Relaxed point defects in Sc6WO12 (R-3)

Each is one defect in a periodic cell, named by the atoms that it adds and removes. Nearby atoms may have rearranged, and its site needn't be the most stable one. Unless it was free, the lattice is the bulk crystal's, which may come from another functional.

V in place of one Sc atom (O72Sc35VW6, atomic moments summing to 1.9 μB), relaxed in HSE06:
114
Lattice="0 -10.6712 -2.9095 -9.2415 -5.3356 2.9095 -9.2415 0 -8.7285" pbc="T T T"
W -9.243 -10.67 -11.633
O -10.847 -10.498 -10.595
O -12.76 -11.81 -9.262
O -8.486 -7.061 -9.247
Sc -14.722 -11.349 -8.962
Sc -10.086 -3.338 -8.974
Sc -10.587 -7.081 -8.928
Sc -11.408 -10.415 -8.501
Sc -7.974 -8.92 -8.466
O -10.356 -12.227 -8.198
O -16.604 -10.862 -8.195
O -7.334 -10.837 -8.18
O -10.043 -8.944 -8.171
O -11.963 -2.862 -8.201
O -17.561 -14.72 -7.656
O -13.245 -9.5 -7.688
O -15.428 -7.797 -7.666
O -6.209 -7.844 -7.667
O -12.835 -6.742 -7.706
O -8.619 -1.478 -7.674
O -14.811 -14.619 -6.893
O -12.278 -13.517 -6.877
O -14.522 -11.871 -6.861
O -7.649 -5.541 -6.868
O -9.892 -3.929 -6.898
O -10.178 -6.731 -6.77
O -11.117 -10.463 -6.361
O -17.36 -9.105 -6.368
O -13.064 -4.428 -6.376
O -6.507 -2.454 -6.351
O -8.464 -12.394 -6.347
O -8.196 -9.098 -6.34
Sc -10.557 -12.411 -6.057
Sc -16.349 -10.92 -6.06
Sc -7.105 -10.91 -6.055
V -10.118 -8.755 -6.089
Sc -15.139 -4.4 -6.072
Sc -5.923 -4.391 -6.063
Sc -11.704 -2.948 -6.061
W -13.873 -13.344 -5.826
W -9.234 -5.349 -5.805
Sc -13.017 -9.994 -5.589
Sc -3.79 -10.013 -5.594
Sc -16.01 -7.722 -5.571
Sc -6.789 -7.715 -5.571
Sc -12.52 -6.298 -5.595
Sc -8.378 -1.965 -5.567
O -14.983 -9.542 -5.282
O -5.756 -9.533 -5.289
O -11.944 -8.232 -5.312
O -14.619 -6.266 -5.288
O -5.399 -6.256 -5.285
O -13.237 -14.838 -4.795
O -12.894 -12.059 -4.788
O -10.836 -5.137 -4.771
O -8.292 -4.021 -4.783
O -8.541 -6.726 -4.699
O -9.867 -9.232 -4.058
O -10.221 -11.966 -3.952
O -5.584 -3.937 -3.97
O -7.637 -10.881 -3.95
O -5.251 -1.173 -3.944
O -13.082 -9.742 -3.458
O -3.852 -9.749 -3.456
O -12.73 -6.484 -3.46
O -3.49 -6.458 -3.463
O -6.488 -7.796 -3.43
Sc -10.103 -14.016 -3.154
Sc -5.929 -9.73 -3.152
Sc -11.682 -8.291 -3.168
Sc -2.474 -8.278 -3.157
Sc -14.687 -5.991 -3.148
Sc -5.444 -5.985 -3.147
W -9.251 -10.653 -2.934
W -4.617 -2.662 -2.918
Sc -6.793 -13.052 -2.674
Sc -12.554 -11.609 -2.688
Sc -3.331 -11.612 -2.665
Sc -11.387 -5.094 -2.676
Sc -2.14 -5.085 -2.672
Sc -7.934 -3.59 -2.674
Sc -8.353 -7.292 -2.649
O -11.981 -13.545 -2.383
O -5.411 -11.592 -2.361
O -10.335 -6.902 -2.379
O -1.131 -6.896 -2.361
O -7.313 -5.502 -2.351
O -10.025 -3.602 -2.379
O -8.633 -12.121 -1.862
O -10.845 -10.428 -1.891
O -8.302 -9.363 -1.887
O -3.984 -4.159 -1.886
O -6.208 -2.489 -1.859
O -3.663 -1.393 -1.851
O -9.876 -14.537 -1.051
O -12.278 -8.167 -1.063
O -3.035 -8.232 -1.058
O -0.944 -1.283 -1.058
O -5.611 -9.275 -1.042
O -5.227 -6.521 -1.036
O -6.536 -13.149 -0.537
O -8.443 -7.058 -0.523
O -11.147 -5.155 -0.546
O -1.886 -5.146 -0.539
O -8.134 -3.779 -0.531
Sc -10.538 -7.073 -0.246
Sc -7.081 -5.571 -0.228
W -4.622 -8.009 -0.003
Sc -8.41 -12.666 0.247
Sc -7.927 -8.931 0.232
Sc -3.766 -4.669 0.223
O -10.016 -8.937 0.525
O -5.727 -4.198 0.53
O -7.636 -5.513 1.881

V in place of one Sc atom (O72Sc35VW6, charge -1, atomic moments summing to 2.9 μB), relaxed in HSE06:
114
Lattice="0 -10.6712 -2.9095 -9.2415 -5.3356 2.9095 -9.2415 0 -8.7285" pbc="T T T"
W -9.245 -10.672 -11.626
O -10.839 -10.509 -10.576
O -12.75 -11.811 -9.246
O -8.488 -7.064 -9.25
Sc -14.717 -11.359 -8.959
Sc -10.087 -3.342 -8.984
Sc -10.574 -7.077 -8.94
Sc -11.393 -10.417 -8.475
Sc -7.983 -8.923 -8.455
O -10.35 -12.223 -8.187
O -16.605 -10.866 -8.208
O -7.342 -10.839 -8.183
O -10.043 -8.937 -8.15
O -11.965 -2.862 -8.197
O -17.567 -14.72 -7.657
O -13.232 -9.492 -7.683
O -6.223 -7.854 -7.674
O -15.434 -7.799 -7.677
O -12.853 -6.731 -7.699
O -8.612 -1.482 -7.672
O -14.804 -14.628 -6.897
O -12.276 -13.516 -6.868
O -14.528 -11.877 -6.865
O -7.651 -5.531 -6.88
O -9.886 -3.907 -6.891
O -10.18 -6.705 -6.785
O -17.366 -9.108 -6.376
O -13.058 -4.424 -6.37
O -6.507 -2.455 -6.357
O -8.464 -12.399 -6.336
O -11.109 -10.46 -6.333
O -8.191 -9.106 -6.321
Sc -16.356 -10.919 -6.073
Sc -15.137 -4.403 -6.081
Sc -5.923 -4.394 -6.071
Sc -11.696 -2.944 -6.058
Sc -10.549 -12.409 -6.024
Sc -7.114 -10.905 -6.034
V -10.118 -8.743 -6.039
W -13.875 -13.349 -5.826
W -9.235 -5.349 -5.812
Sc -13.02 -9.984 -5.587
Sc -3.787 -10.003 -5.575
Sc -16.017 -7.725 -5.583
Sc -6.772 -7.718 -5.575
Sc -12.531 -6.293 -5.581
Sc -8.378 -1.976 -5.561
O -14.991 -9.539 -5.298
O -5.753 -9.531 -5.289
O -11.953 -8.219 -5.321
O -14.623 -6.27 -5.296
O -5.393 -6.251 -5.3
O -13.245 -14.831 -4.786
O -12.926 -12.054 -4.788
O -10.826 -5.132 -4.768
O -8.277 -4.021 -4.789
O -8.535 -6.721 -4.719
O -9.881 -9.122 -4.028
O -5.57 -3.939 -3.979
O -10.295 -11.996 -3.933
O -7.578 -10.929 -3.932
O -5.265 -1.178 -3.94
O -13.097 -9.728 -3.479
O -6.475 -7.79 -3.453
O -12.733 -6.477 -3.458
O -3.494 -6.458 -3.464
O -3.858 -9.749 -3.439
Sc -11.655 -8.315 -3.156
Sc -2.488 -8.271 -3.156
Sc -5.447 -5.991 -3.166
Sc -10.089 -13.983 -3.136
Sc -5.968 -9.739 -3.135
Sc -14.691 -5.996 -3.145
W -9.245 -10.665 -2.94
W -4.617 -2.66 -2.916
Sc -6.815 -13.036 -2.685
Sc -12.517 -11.595 -2.703
Sc -3.334 -11.608 -2.657
Sc -8.37 -7.331 -2.671
Sc -11.39 -5.093 -2.663
Sc -2.137 -5.081 -2.707
Sc -7.938 -3.607 -2.677
O -11.993 -13.546 -2.368
O -10.338 -6.878 -2.366
O -1.129 -6.891 -2.373
O -7.312 -5.517 -2.366
O -10.022 -3.607 -2.38
O -5.399 -11.604 -2.343
O -8.637 -12.215 -1.88
O -10.906 -10.392 -1.917
O -8.219 -9.331 -1.918
O -3.967 -4.157 -1.891
O -6.2 -2.522 -1.856
O -3.673 -1.39 -1.842
O -3.026 -8.216 -1.052
O -12.276 -8.148 -1.055
O -0.947 -1.293 -1.05
O -9.899 -14.559 -1.045
O -5.585 -9.283 -1.037
O -5.224 -6.527 -1.047
O -6.526 -13.157 -0.531
O -8.446 -7.058 -0.529
O -11.152 -5.143 -0.536
O -1.881 -5.146 -0.537
O -8.132 -3.803 -0.545
Sc -10.535 -7.059 -0.245
Sc -7.081 -5.577 -0.241
W -4.618 -8.005 -0.003
Sc -8.41 -12.666 0.213
Sc -7.932 -8.937 0.191
Sc -3.765 -4.666 0.219
O -10.013 -8.937 0.511
O -5.726 -4.208 0.529
O -7.641 -5.513 1.879

V in place of one Sc atom (O72Sc35VW6, charge -2, atomic moments summing to 3.9 μB), relaxed in HSE06:
114
Lattice="0 -10.6712 -2.9095 -9.2415 -5.3356 2.9095 -9.2415 0 -8.7285" pbc="T T T"
W -9.246 -10.673 -11.626
O -10.841 -10.54 -10.582
O -12.751 -11.835 -9.258
O -8.496 -7.068 -9.233
Sc -10.087 -3.347 -9.006
Sc -14.705 -11.313 -8.939
Sc -10.622 -7.087 -8.918
Sc -11.424 -10.398 -8.492
Sc -7.994 -8.919 -8.443
O -10.35 -12.23 -8.191
O -16.622 -10.872 -8.187
O -7.342 -10.838 -8.178
O -11.957 -2.873 -8.21
O -10.038 -8.951 -8.129
O -13.254 -9.587 -7.712
O -6.216 -7.863 -7.66
O -15.507 -7.741 -7.706
O -12.751 -6.7 -7.726
O -8.6 -1.482 -7.679
O -17.584 -14.719 -7.643
O -14.809 -14.632 -6.891
O -12.279 -13.523 -6.867
O -14.543 -11.889 -6.85
O -7.636 -5.528 -6.871
O -9.878 -3.916 -6.899
O -10.144 -6.719 -6.775
O -17.367 -9.11 -6.377
O -13.058 -4.423 -6.372
O -6.5 -2.452 -6.357
O -8.462 -12.396 -6.331
O -11.117 -10.474 -6.339
O -8.185 -9.106 -6.308
Sc -16.375 -10.916 -6.068
Sc -15.129 -4.383 -6.08
Sc -5.922 -4.39 -6.073
Sc -11.696 -2.945 -6.072
Sc -10.55 -12.413 -6.035
Sc -7.11 -10.901 -6.023
V -10.122 -8.759 -6.039
W -13.878 -13.351 -5.821
W -9.232 -5.349 -5.811
Sc -13.029 -9.99 -5.62
Sc -3.788 -10.001 -5.568
Sc -16.013 -7.723 -5.615
Sc -6.765 -7.715 -5.559
Sc -12.538 -6.298 -5.617
Sc -8.377 -1.972 -5.563
O -14.994 -9.535 -5.307
O -5.749 -9.526 -5.281
O -11.962 -8.227 -5.338
O -14.62 -6.267 -5.307
O -5.388 -6.249 -5.293
O -13.245 -14.841 -4.787
O -12.925 -12.061 -4.789
O -10.826 -5.138 -4.775
O -8.278 -4.012 -4.786
O -8.522 -6.712 -4.706
O -9.901 -9.148 -4.053
O -5.568 -3.934 -3.978
O -10.286 -12.011 -3.938
O -7.571 -10.927 -3.924
O -5.268 -1.17 -3.939
O -13.102 -9.731 -3.486
O -12.737 -6.48 -3.466
O -3.49 -6.464 -3.456
O -3.862 -9.752 -3.429
O -6.464 -7.781 -3.433
Sc -11.667 -8.315 -3.172
Sc -14.692 -5.997 -3.151
Sc -10.09 -13.991 -3.134
Sc -5.964 -9.733 -3.099
Sc -2.493 -8.275 -3.128
Sc -5.435 -5.985 -3.127
W -9.249 -10.667 -2.942
W -4.615 -2.657 -2.92
Sc -6.815 -13.032 -2.67
Sc -12.526 -11.597 -2.698
Sc -3.344 -11.626 -2.657
Sc -8.363 -7.307 -2.665
Sc -11.396 -5.095 -2.67
Sc -2.116 -5.085 -2.713
Sc -7.936 -3.604 -2.664
O -11.999 -13.549 -2.369
O -10.342 -6.879 -2.386
O -1.13 -6.895 -2.371
O -7.305 -5.505 -2.361
O -10.021 -3.614 -2.384
O -5.399 -11.603 -2.339
O -8.639 -12.205 -1.868
O -10.919 -10.397 -1.925
O -8.254 -9.316 -1.933
O -3.948 -4.143 -1.906
O -6.195 -2.519 -1.855
O -3.67 -1.383 -1.846
O -12.281 -8.131 -1.072
O -0.931 -1.293 -1.065
O -9.913 -14.56 -1.04
O -5.687 -9.317 -1.005
O -2.966 -8.273 -1.03
O -5.201 -6.425 -1.011
O -1.865 -5.139 -0.562
O -6.531 -13.143 -0.516
O -8.455 -7.039 -0.547
O -11.153 -5.145 -0.542
O -8.131 -3.796 -0.537
Sc -10.524 -7.063 -0.257
Sc -7.048 -5.596 -0.221
W -4.616 -8.004 -0.001
Sc -8.411 -12.659 0.231
Sc -7.88 -8.924 0.17
Sc -3.776 -4.709 0.197
O -10.003 -8.932 0.492
O -5.723 -4.179 0.543
O -7.642 -5.48 1.885
